Relaxed structures from a DFT study of the Ir vacancy at the 1/2⟨110⟩ edge dislocation in Ir (Fm-3m)

They can include metastable forms and reference structures, such as a clean host or a free molecule. Learned potentials proposed many of the starting structures, and made any amorphous part.

The defect in the dipole's cell (Ir743), relaxed in PBEsol with the first 502 atoms held:
743
Lattice="42.242 0 0 0.0701 26.5451 2.3458 0 0 9.383" pbc="T T T"
Ir 19.674 1.133 0.743
Ir 16.853 1.278 0.72
Ir 14.026 1.4 0.69
Ir 28.224 7.383 0.734
Ir 30.926 7.353 0.733
Ir 33.63 7.372 0.733
Ir 36.332 7.435 0.734
Ir 25.526 7.457 0.736
Ir 39.026 7.532 0.736
Ir 22.84 7.565 0.741
Ir 41.702 7.654 0.747
Ir 30.897 0.72 0.81
Ir 33.708 0.748 0.805
Ir 28.086 0.762 0.802
Ir 36.507 0.834 0.788
Ir 25.286 0.861 0.784
Ir 22.484 0.992 0.763
Ir 39.303 0.955 0.769
Ir 42.103 1.085 0.75
Ir 20.177 7.7 0.76
Ir 2.107 7.796 0.775
Ir 17.555 7.863 0.803
Ir 4.707 7.96 0.83
Ir 7.276 8.044 0.896
Ir 9.841 8.022 0.949
Ir 12.414 8.031 0.931
Ir 14.977 8.009 0.867
Ir 6.8 3.602 1.431
Ir 9.733 3.622 1.377
Ir 12.665 3.618 1.392
Ir 26.747 3.003 1.547
Ir 23.969 3.109 1.533
Ir 37.836 3.08 1.538
Ir 21.181 3.238 1.515
Ir 40.616 3.198 1.523
Ir 1.162 3.329 1.503
Ir 18.383 3.382 1.49
Ir 3.962 3.468 1.474
Ir 15.565 3.534 1.456
Ir 26.924 9.634 1.507
Ir 29.598 9.582 1.502
Ir 32.273 9.576 1.502
Ir 34.949 9.616 1.505
Ir 24.257 9.728 1.515
Ir 37.622 9.698 1.511
Ir 40.283 9.813 1.522
Ir 0.686 9.95 1.541
Ir 21.604 9.854 1.529
Ir 32.251 16.246 1.454
Ir 27.051 16.293 1.478
Ir 29.657 16.252 1.456
Ir 34.857 16.272 1.474
Ir 24.436 16.409 1.514
Ir 37.472 16.372 1.509
Ir 21.813 16.566 1.547
Ir 29.52 2.937 1.554
Ir 32.292 2.931 1.555
Ir 35.063 2.984 1.55
Ir 18.97 10.005 1.554
Ir 13.737 10.248 1.623
Ir 16.351 10.158 1.589
Ir 19.172 16.71 1.567
Ir 8.284 5.759 2.011
Ir 11.192 5.761 1.983
Ir 14.15 5.728 2.069
Ir 30.959 18.503 2.138
Ir 17.116 5.632 2.23
Ir 5.264 5.703 2.182
Ir 25.824 18.547 2.247
Ir 28.391 18.484 2.179
Ir 33.528 18.474 2.174
Ir 36.094 18.517 2.24
Ir 30.916 5.138 2.314
Ir 25.435 5.249 2.306
Ir 28.178 5.171 2.312
Ir 33.652 5.159 2.313
Ir 36.393 5.227 2.308
Ir 39.138 5.327 2.3
Ir 22.684 5.359 2.296
Ir 41.892 5.447 2.288
Ir 19.923 5.49 2.277
Ir 2.424 5.579 2.26
Ir 28.289 11.823 2.272
Ir 30.942 11.795 2.265
Ir 33.597 11.81 2.27
Ir 25.635 11.898 2.285
Ir 36.253 11.873 2.282
Ir 22.99 12.017 2.301
Ir 38.904 11.98 2.296
Ir 20.355 12.164 2.323
Ir 23.235 18.714 2.306
Ir 20.597 18.867 2.339
Ir 21.048 25.434 2.341
Ir 18.241 25.573 2.321
Ir 17.726 12.317 2.352
Ir 29.523 25.076 2.418
Ir 32.396 25.071 2.42
Ir 35.229 25.132 2.395
Ir 26.69 25.154 2.39
Ir 23.864 25.29 2.364
Ir 38.052 25.254 2.368
Ir 29.635 14.025 3.025
Ir 32.262 14.019 3.023
Ir 27.004 14.073 3.048
Ir 34.894 14.053 3.044
Ir 26.686 0.806 3.139
Ir 35.109 0.785 3.143
Ir 23.885 0.924 3.119
Ir 37.904 0.892 3.124
Ir 40.702 1.019 3.105
Ir 21.08 1.062 3.099
Ir 18.266 1.205 3.077
Ir 15.44 1.345 3.052
Ir 26.874 7.415 3.08
Ir 29.575 7.362 3.079
Ir 32.278 7.357 3.079
Ir 34.981 7.399 3.079
Ir 24.181 7.507 3.083
Ir 37.68 7.48 3.08
Ir 21.505 7.63 3.094
Ir 40.367 7.59 3.086
Ir 0.788 7.722 3.104
Ir 18.86 7.777 3.123
Ir 3.413 7.877 3.145
Ir 37.529 14.145 3.074
Ir 24.372 14.179 3.08
Ir 21.742 14.33 3.109
Ir 19.109 14.479 3.132
Ir 19.435 21.139 3.143
Ir 29.49 0.733 3.153
Ir 32.305 0.725 3.155
Ir 16.264 7.949 3.179
Ir 5.994 8.019 3.209
Ir 13.695 8.034 3.247
Ir 36.879 20.834 3.233
Ir 25.017 20.865 3.222
Ir 22.2 21.005 3.166
Ir 8.557 8.041 3.273
Ir 11.129 8.018 3.297
Ir 28.017 20.781 3.396
Ir 33.872 20.767 3.407
Ir 30.95 20.757 3.455
Ir 8.262 3.624 3.741
Ir 11.193 3.619 3.722
Ir 19.783 3.308 3.849
Ir 2.56 3.398 3.836
Ir 5.374 3.54 3.803
Ir 16.979 3.456 3.82
Ir 14.134 3.597 3.773
Ir 28.261 9.602 3.85
Ir 30.936 9.573 3.847
Ir 33.611 9.59 3.849
Ir 30.954 16.247 3.798
Ir 25.744 16.341 3.842
Ir 28.356 16.264 3.81
Ir 33.552 16.252 3.807
Ir 36.164 16.313 3.837
Ir 30.906 2.926 3.9
Ir 28.134 2.964 3.897
Ir 33.677 2.951 3.899
Ir 36.449 3.028 3.89
Ir 25.36 3.052 3.886
Ir 39.225 3.137 3.877
Ir 22.576 3.172 3.871
Ir 42.009 3.262 3.859
Ir 25.59 9.676 3.856
Ir 36.286 9.652 3.853
Ir 22.928 9.787 3.867
Ir 38.954 9.752 3.861
Ir 20.285 9.927 3.886
Ir 41.608 9.879 3.876
Ir 17.659 10.085 3.916
Ir 38.783 16.446 3.872
Ir 23.126 16.487 3.878
Ir 20.495 16.641 3.904
Ir 17.845 16.773 3.92
Ir 20.944 23.258 3.926
Ir 18.154 23.39 3.906
Ir 15.043 10.213 3.953
Ir 35.338 22.936 3.996
Ir 26.57 22.961 3.989
Ir 23.743 23.113 3.952
Ir 38.165 23.075 3.957
Ir 29.488 22.9 4.053
Ir 32.415 22.896 4.056
Ir 9.744 5.763 4.33
Ir 6.777 5.737 4.43
Ir 12.648 5.752 4.35
Ir 15.676 5.691 4.517
Ir 29.673 18.494 4.498
Ir 32.246 18.492 4.493
Ir 24.061 5.301 4.647
Ir 37.765 5.274 4.65
Ir 21.305 5.423 4.634
Ir 40.514 5.385 4.641
Ir 1.031 5.513 4.623
Ir 3.833 5.646 4.58
Ir 18.526 5.561 4.604
Ir 29.616 11.803 4.613
Ir 32.269 11.797 4.612
Ir 34.925 11.836 4.621
Ir 26.962 11.855 4.624
Ir 37.58 11.921 4.634
Ir 24.311 11.953 4.638
Ir 27.109 18.498 4.558
Ir 34.81 18.48 4.551
Ir 24.535 18.626 4.624
Ir 37.382 18.587 4.618
Ir 29.547 5.148 4.66
Ir 32.284 5.142 4.66
Ir 26.807 5.205 4.655
Ir 35.022 5.188 4.657
Ir 40.225 12.045 4.651
Ir 21.671 12.089 4.657
Ir 19.04 12.241 4.683
Ir 16.41 12.382 4.713
Ir 21.922 18.794 4.672
Ir 19.265 18.933 4.693
Ir 25.277 25.217 4.721
Ir 36.641 25.188 4.726
Ir 39.46 25.323 4.703
Ir 22.454 25.363 4.698
Ir 19.644 25.504 4.677
Ir 16.84 25.638 4.656
Ir 28.104 25.104 4.752
Ir 30.959 25.069 4.769
Ir 33.817 25.09 4.755
Ir 19.675 1.132 5.434
Ir 42.103 1.085 5.442
Ir 16.853 1.279 5.411
Ir 14.027 1.4 5.381
Ir 28.224 7.383 5.425
Ir 30.926 7.353 5.424
Ir 33.63 7.372 5.425
Ir 36.332 7.435 5.425
Ir 25.526 7.457 5.427
Ir 39.026 7.532 5.428
Ir 22.84 7.565 5.433
Ir 41.702 7.653 5.439
Ir 28.32 14.043 5.38
Ir 30.949 14.017 5.367
Ir 33.577 14.03 5.377
Ir 25.687 14.118 5.41
Ir 36.212 14.091 5.404
Ir 38.845 14.211 5.434
Ir 23.057 14.252 5.441
Ir 30.897 0.719 5.501
Ir 33.708 0.748 5.496
Ir 28.086 0.762 5.494
Ir 36.507 0.834 5.479
Ir 25.286 0.861 5.475
Ir 22.484 0.992 5.455
Ir 39.303 0.955 5.46
Ir 20.177 7.7 5.451
Ir 2.107 7.796 5.467
Ir 17.555 7.863 5.494
Ir 4.706 7.96 5.521
Ir 20.427 14.406 5.467
Ir 17.789 14.546 5.487
Ir 23.603 20.935 5.532
Ir 38.296 20.897 5.538
Ir 20.814 21.075 5.497
Ir 18.057 21.2 5.483
Ir 7.276 8.044 5.588
Ir 9.841 8.022 5.641
Ir 12.414 8.031 5.622
Ir 14.977 8.009 5.559
Ir 26.485 20.814 5.643
Ir 35.393 20.793 5.664
Ir 29.5 20.763 5.789
Ir 32.4 20.757 5.793
Ir 15.564 3.534 6.148
Ir 6.8 3.602 6.122
Ir 9.733 3.622 6.068
Ir 12.665 3.618 6.084
Ir 32.252 16.246 6.146
Ir 29.657 16.252 6.147
Ir 29.52 2.937 6.245
Ir 32.292 2.931 6.246
Ir 26.747 3.003 6.238
Ir 35.063 2.984 6.241
Ir 23.969 3.109 6.225
Ir 37.836 3.08 6.229
Ir 21.181 3.238 6.207
Ir 40.616 3.198 6.214
Ir 1.162 3.329 6.194
Ir 18.384 3.381 6.181
Ir 3.962 3.468 6.166
Ir 26.924 9.634 6.198
Ir 29.598 9.582 6.194
Ir 32.273 9.576 6.193
Ir 34.949 9.616 6.197
Ir 24.257 9.728 6.206
Ir 37.622 9.698 6.203
Ir 40.283 9.813 6.213
Ir 0.686 9.95 6.232
Ir 21.604 9.854 6.221
Ir 18.97 10.005 6.245
Ir 27.051 16.293 6.17
Ir 34.857 16.272 6.165
Ir 24.436 16.409 6.206
Ir 37.472 16.372 6.201
Ir 21.813 16.566 6.238
Ir 13.737 10.248 6.314
Ir 16.351 10.158 6.28
Ir 19.172 16.71 6.259
Ir 25.15 23.037 6.315
Ir 36.757 23.004 6.319
Ir 22.343 23.187 6.283
Ir 19.548 23.326 6.261
Ir 28.011 22.911 6.367
Ir 30.954 22.9 6.408
Ir 33.889 22.899 6.375
Ir 8.284 5.759 6.702
Ir 11.192 5.761 6.675
Ir 14.15 5.728 6.76
Ir 30.959 18.503 6.829
Ir 17.116 5.632 6.922
Ir 5.264 5.703 6.873
Ir 25.824 18.547 6.938
Ir 28.391 18.484 6.871
Ir 33.528 18.475 6.865
Ir 36.094 18.518 6.931
Ir 30.916 5.138 7.006
Ir 25.435 5.249 6.998
Ir 28.178 5.17 7.004
Ir 33.652 5.159 7.005
Ir 36.393 5.227 7
Ir 39.138 5.327 6.992
Ir 22.684 5.359 6.987
Ir 41.892 5.447 6.98
Ir 19.923 5.49 6.968
Ir 2.424 5.579 6.952
Ir 28.289 11.823 6.963
Ir 30.942 11.795 6.957
Ir 33.597 11.81 6.962
Ir 25.635 11.898 6.976
Ir 36.253 11.873 6.973
Ir 22.99 12.017 6.993
Ir 38.904 11.98 6.988
Ir 20.355 12.164 7.015
Ir 17.726 12.317 7.043
Ir 23.235 18.714 6.997
Ir 20.597 18.867 7.031
Ir 21.048 25.434 7.033
Ir 18.241 25.573 7.013
Ir 29.523 25.076 7.109
Ir 32.396 25.071 7.111
Ir 35.229 25.132 7.087
Ir 26.691 25.154 7.082
Ir 23.864 25.29 7.055
Ir 38.052 25.254 7.06
Ir 15.44 1.345 7.743
Ir 29.635 14.025 7.717
Ir 32.262 14.019 7.715
Ir 27.004 14.073 7.74
Ir 34.894 14.053 7.735
Ir 29.49 0.733 7.845
Ir 32.305 0.726 7.846
Ir 26.686 0.806 7.831
Ir 35.109 0.785 7.834
Ir 23.885 0.924 7.811
Ir 37.904 0.892 7.816
Ir 40.702 1.019 7.797
Ir 21.08 1.062 7.791
Ir 18.266 1.205 7.769
Ir 26.874 7.415 7.772
Ir 29.575 7.362 7.77
Ir 32.278 7.357 7.77
Ir 34.981 7.399 7.771
Ir 24.181 7.507 7.775
Ir 37.68 7.48 7.772
Ir 21.505 7.63 7.786
Ir 40.367 7.59 7.777
Ir 0.788 7.722 7.796
Ir 18.86 7.777 7.815
Ir 3.413 7.877 7.837
Ir 37.529 14.145 7.766
Ir 24.372 14.179 7.771
Ir 21.742 14.33 7.801
Ir 19.109 14.479 7.824
Ir 19.435 21.139 7.835
Ir 16.264 7.949 7.87
Ir 5.994 8.019 7.9
Ir 13.695 8.034 7.938
Ir 36.879 20.834 7.925
Ir 25.017 20.865 7.913
Ir 22.2 21.005 7.857
Ir 8.558 8.041 7.964
Ir 11.129 8.018 7.988
Ir 28.017 20.781 8.088
Ir 30.95 20.757 8.147
Ir 33.872 20.767 8.099
Ir 8.262 3.625 8.433
Ir 11.194 3.619 8.413
Ir 19.783 3.308 8.541
Ir 2.56 3.398 8.527
Ir 5.374 3.54 8.494
Ir 16.979 3.456 8.511
Ir 14.134 3.597 8.465
Ir 28.261 9.602 8.542
Ir 30.935 9.573 8.539
Ir 33.611 9.59 8.54
Ir 25.59 9.676 8.547
Ir 36.286 9.652 8.545
Ir 30.954 16.247 8.49
Ir 25.744 16.341 8.533
Ir 28.356 16.264 8.501
Ir 33.552 16.252 8.499
Ir 36.164 16.312 8.528
Ir 30.906 2.926 8.592
Ir 28.134 2.964 8.589
Ir 33.677 2.951 8.591
Ir 36.449 3.028 8.582
Ir 25.359 3.052 8.578
Ir 39.225 3.137 8.568
Ir 22.576 3.172 8.562
Ir 42.009 3.262 8.551
Ir 22.928 9.787 8.558
Ir 38.954 9.752 8.553
Ir 20.285 9.927 8.577
Ir 41.608 9.879 8.567
Ir 17.659 10.085 8.608
Ir 15.043 10.213 8.644
Ir 38.783 16.446 8.564
Ir 23.126 16.487 8.569
Ir 20.495 16.641 8.596
Ir 17.845 16.773 8.612
Ir 23.743 23.113 8.644
Ir 38.165 23.075 8.649
Ir 20.944 23.258 8.617
Ir 18.154 23.39 8.598
Ir 29.487 22.9 8.744
Ir 32.415 22.896 8.747
Ir 35.338 22.936 8.687
Ir 26.57 22.961 8.68
Ir 9.744 5.764 9.022
Ir 12.648 5.752 9.041
Ir 6.776 5.737 9.122
Ir 15.676 5.691 9.209
Ir 27.109 18.498 9.25
Ir 29.673 18.494 9.189
Ir 32.246 18.492 9.185
Ir 34.81 18.48 9.243
Ir 26.807 5.205 9.347
Ir 35.022 5.188 9.348
Ir 24.061 5.301 9.339
Ir 37.765 5.274 9.342
Ir 21.305 5.423 9.326
Ir 40.515 5.385 9.332
Ir 1.031 5.513 9.315
Ir 3.833 5.646 9.271
Ir 18.526 5.561 9.295
Ir 29.616 11.803 9.304
Ir 32.269 11.797 9.303
Ir 34.925 11.836 9.313
Ir 26.962 11.855 9.315
Ir 37.58 11.921 9.326
Ir 24.311 11.953 9.33
Ir 40.225 12.045 9.342
Ir 21.671 12.089 9.349
Ir 24.535 18.626 9.316
Ir 37.382 18.586 9.31
Ir 16.84 25.638 9.348
Ir 29.547 5.148 9.351
Ir 32.284 5.142 9.352
Ir 19.04 12.241 9.374
Ir 16.41 12.382 9.404
Ir 21.922 18.794 9.363
Ir 19.265 18.933 9.385
Ir 28.104 25.105 9.444
Ir 33.817 25.09 9.447
Ir 25.277 25.217 9.413
Ir 36.641 25.188 9.417
Ir 39.46 25.323 9.395
Ir 22.454 25.363 9.389
Ir 19.644 25.504 9.369
Ir 30.959 25.069 9.461
Ir 28.32 14.043 10.071
Ir 30.949 14.017 10.059
Ir 33.577 14.03 10.068
Ir 25.687 14.118 10.101
Ir 36.212 14.091 10.096
Ir 38.845 14.211 10.126
Ir 23.057 14.252 10.132
Ir 20.427 14.406 10.159
Ir 17.789 14.546 10.179
Ir 23.603 20.935 10.224
Ir 38.296 20.897 10.23
Ir 20.814 21.075 10.189
Ir 18.057 21.2 10.175
Ir 26.485 20.814 10.335
Ir 35.392 20.793 10.356
Ir 29.5 20.763 10.481
Ir 32.401 20.757 10.484
Ir 25.15 23.037 11.006
Ir 36.757 23.004 11.011
Ir 22.343 23.187 10.975
Ir 19.548 23.326 10.952
Ir 28.011 22.911 11.059
Ir 30.954 22.9 11.099
Ir 33.889 22.899 11.067
Ir 2.669 1.218 0.731
Ir 5.489 1.352 0.708
Ir 8.314 1.438 0.679
Ir 11.179 1.447 0.669
Ir 40.099 16.522 1.542
Ir 3.314 10.102 1.569
Ir 5.931 10.224 1.605
Ir 8.54 10.272 1.63
Ir 11.136 10.274 1.636
Ir 0.496 16.663 1.562
Ir 3.156 16.792 1.575
Ir 16.51 16.829 1.58
Ir 5.834 16.907 1.594
Ir 13.84 16.909 1.584
Ir 8.473 16.969 1.6
Ir 11.161 16.952 1.586
Ir 41.545 12.115 2.315
Ir 1.937 12.262 2.339
Ir 38.684 18.672 2.3
Ir 41.329 18.821 2.337
Ir 40.865 25.389 2.346
Ir 1.425 25.521 2.327
Ir 4.223 25.647 2.309
Ir 7.017 25.745 2.292
Ir 15.439 25.696 2.3
Ir 9.821 25.798 2.281
Ir 12.637 25.777 2.284
Ir 4.57 12.396 2.367
Ir 15.093 12.434 2.383
Ir 7.204 12.482 2.396
Ir 9.833 12.504 2.414
Ir 12.461 12.492 2.409
Ir 1.755 18.951 2.352
Ir 17.922 18.994 2.352
Ir 4.47 19.055 2.356
Ir 15.218 19.092 2.356
Ir 9.791 19.166 2.357
Ir 12.519 19.152 2.357
Ir 6.901 1.402 3.038
Ir 9.742 1.448 3.016
Ir 12.608 1.433 3.022
Ir 1.267 1.149 3.086
Ir 4.078 1.286 3.066
Ir 40.162 14.285 3.102
Ir 0.556 14.431 3.125
Ir 3.2 14.566 3.141
Ir 16.465 14.605 3.149
Ir 0.229 21.095 3.147
Ir 2.988 21.208 3.136
Ir 5.749 21.274 3.115
Ir 8.444 21.341 3.111
Ir 13.935 21.34 3.126
Ir 16.679 21.253 3.131
Ir 11.191 21.376 3.123
Ir 5.851 14.666 3.155
Ir 8.501 14.721 3.166
Ir 11.154 14.729 3.168
Ir 13.81 14.69 3.162
Ir 39.705 20.963 3.169
Ir 2.002 10.025 3.899
Ir 4.623 10.171 3.933
Ir 41.416 16.595 3.9
Ir 1.825 16.733 3.915
Ir 4.5 16.854 3.917
Ir 7.154 16.94 3.913
Ir 12.499 16.937 3.931
Ir 15.177 16.874 3.929
Ir 9.813 16.961 3.924
Ir 40.963 23.214 3.93
Ir 1.507 23.341 3.911
Ir 4.295 23.448 3.892
Ir 7.058 23.542 3.88
Ir 15.373 23.501 3.892
Ir 9.823 23.584 3.878
Ir 12.601 23.574 3.883
Ir 7.238 10.258 3.965
Ir 9.84 10.275 3.982
Ir 12.435 10.266 3.978
Ir 5.621 25.702 4.647
Ir 14.038 25.744 4.637
Ir 8.417 25.779 4.631
Ir 11.22 25.786 4.623
Ir 0.621 12.189 4.672
Ir 3.253 12.334 4.697
Ir 5.887 12.444 4.727
Ir 13.777 12.47 4.744
Ir 39.994 18.75 4.667
Ir 0.405 18.889 4.694
Ir 3.095 19.01 4.708
Ir 16.579 19.047 4.7
Ir 5.798 19.098 4.671
Ir 13.882 19.128 4.705
Ir 8.458 19.154 4.67
Ir 11.169 19.168 4.711
Ir 42.268 25.456 4.683
Ir 2.835 25.575 4.66
Ir 8.52 12.496 4.753
Ir 11.147 12.504 4.758
Ir 2.67 1.218 5.422
Ir 5.49 1.351 5.399
Ir 8.313 1.437 5.37
Ir 11.179 1.448 5.36
Ir 41.479 14.358 5.459
Ir 1.876 14.5 5.479
Ir 4.524 14.622 5.494
Ir 7.177 14.702 5.505
Ir 9.829 14.73 5.514
Ir 12.484 14.714 5.513
Ir 15.139 14.653 5.501
Ir 41.089 21.03 5.501
Ir 1.61 21.154 5.484
Ir 4.355 21.26 5.47
Ir 7.094 21.326 5.453
Ir 15.309 21.301 5.474
Ir 9.828 21.377 5.461
Ir 12.562 21.365 5.467
Ir 40.096 16.521 6.233
Ir 16.763 23.45 6.245
Ir 5.674 23.502 6.231
Ir 13.986 23.543 6.232
Ir 8.443 23.572 6.223
Ir 11.213 23.59 6.229
Ir 3.314 10.101 6.261
Ir 5.932 10.225 6.296
Ir 8.54 10.273 6.322
Ir 11.136 10.274 6.329
Ir 0.495 16.665 6.254
Ir 3.153 16.79 6.266
Ir 16.513 16.827 6.27
Ir 5.822 16.887 6.277
Ir 8.489 16.942 6.28
Ir 11.164 16.948 6.277
Ir 13.841 16.91 6.276
Ir 39.565 23.145 6.288
Ir 0.116 23.279 6.266
Ir 2.898 23.4 6.251
Ir 41.545 12.115 7.006
Ir 1.937 12.262 7.03
Ir 38.681 18.672 6.991
Ir 41.314 18.822 7.028
Ir 1.74 18.951 7.043
Ir 17.924 18.994 7.044
Ir 4.439 19.057 7.048
Ir 7.128 19.131 7.048
Ir 15.233 19.092 7.047
Ir 9.821 19.166 7.048
Ir 12.534 19.152 7.048
Ir 40.865 25.389 7.038
Ir 1.427 25.521 7.019
Ir 4.222 25.645 7.002
Ir 7.017 25.737 6.99
Ir 15.439 25.696 6.992
Ir 9.823 25.796 6.974
Ir 12.635 25.777 6.975
Ir 4.569 12.396 7.057
Ir 15.093 12.434 7.075
Ir 7.204 12.489 7.081
Ir 9.834 12.505 7.104
Ir 12.461 12.493 7.1
Ir 6.901 1.405 7.729
Ir 12.61 1.436 7.714
Ir 9.74 1.45 7.707
Ir 1.264 1.152 7.778
Ir 4.079 1.288 7.757
Ir 40.161 14.284 7.793
Ir 0.555 14.43 7.815
Ir 3.197 14.564 7.832
Ir 16.465 14.605 7.84
Ir 0.228 21.094 7.838
Ir 2.984 21.21 7.83
Ir 5.729 21.3 7.817
Ir 13.935 21.339 7.817
Ir 16.682 21.255 7.824
Ir 8.458 21.362 7.812
Ir 11.194 21.378 7.816
Ir 5.849 14.666 7.852
Ir 8.504 14.721 7.863
Ir 11.157 14.727 7.86
Ir 13.812 14.689 7.854
Ir 39.7 20.964 7.862
Ir 2.003 10.027 8.591
Ir 4.623 10.173 8.625
Ir 41.414 16.594 8.591
Ir 1.823 16.731 8.61
Ir 4.486 16.841 8.623
Ir 7.156 16.931 8.639
Ir 12.502 16.935 8.626
Ir 15.179 16.874 8.619
Ir 9.828 16.95 8.631
Ir 40.964 23.213 8.622
Ir 1.51 23.341 8.603
Ir 4.291 23.454 8.589
Ir 7.058 23.539 8.58
Ir 15.374 23.501 8.584
Ir 9.824 23.587 8.574
Ir 12.598 23.573 8.575
Ir 7.238 10.26 8.654
Ir 9.84 10.278 8.674
Ir 12.434 10.268 8.67
Ir 5.619 25.703 9.338
Ir 14.038 25.744 9.328
Ir 8.418 25.781 9.322
Ir 11.23 25.796 9.319
Ir 0.622 12.189 9.363
Ir 3.257 12.343 9.392
Ir 5.888 12.444 9.418
Ir 8.518 12.496 9.444
Ir 13.775 12.47 9.435
Ir 39.994 18.749 9.359
Ir 0.405 18.888 9.381
Ir 3.096 19.004 9.385
Ir 16.579 19.047 9.392
Ir 5.798 19.097 9.427
Ir 13.882 19.127 9.391
Ir 8.459 19.153 9.426
Ir 11.169 19.163 9.386
Ir 42.268 25.456 9.374
Ir 2.825 25.584 9.357
Ir 11.143 12.515 9.454
Ir 41.479 14.358 10.15
Ir 1.874 14.499 10.171
Ir 4.525 14.623 10.189
Ir 7.177 14.7 10.204
Ir 9.826 14.736 10.21
Ir 12.485 14.714 10.205
Ir 15.139 14.653 10.192
Ir 41.092 21.03 10.192
Ir 1.611 21.151 10.178
Ir 4.374 21.249 10.178
Ir 7.095 21.318 10.177
Ir 15.307 21.301 10.165
Ir 9.811 21.365 10.169
Ir 12.56 21.362 10.162
Ir 2.904 23.398 10.942
Ir 16.763 23.449 10.936
Ir 5.679 23.503 10.928
Ir 13.984 23.542 10.923
Ir 8.439 23.573 10.92
Ir 11.209 23.587 10.921
Ir 39.566 23.145 10.979
Ir 0.118 23.278 10.956
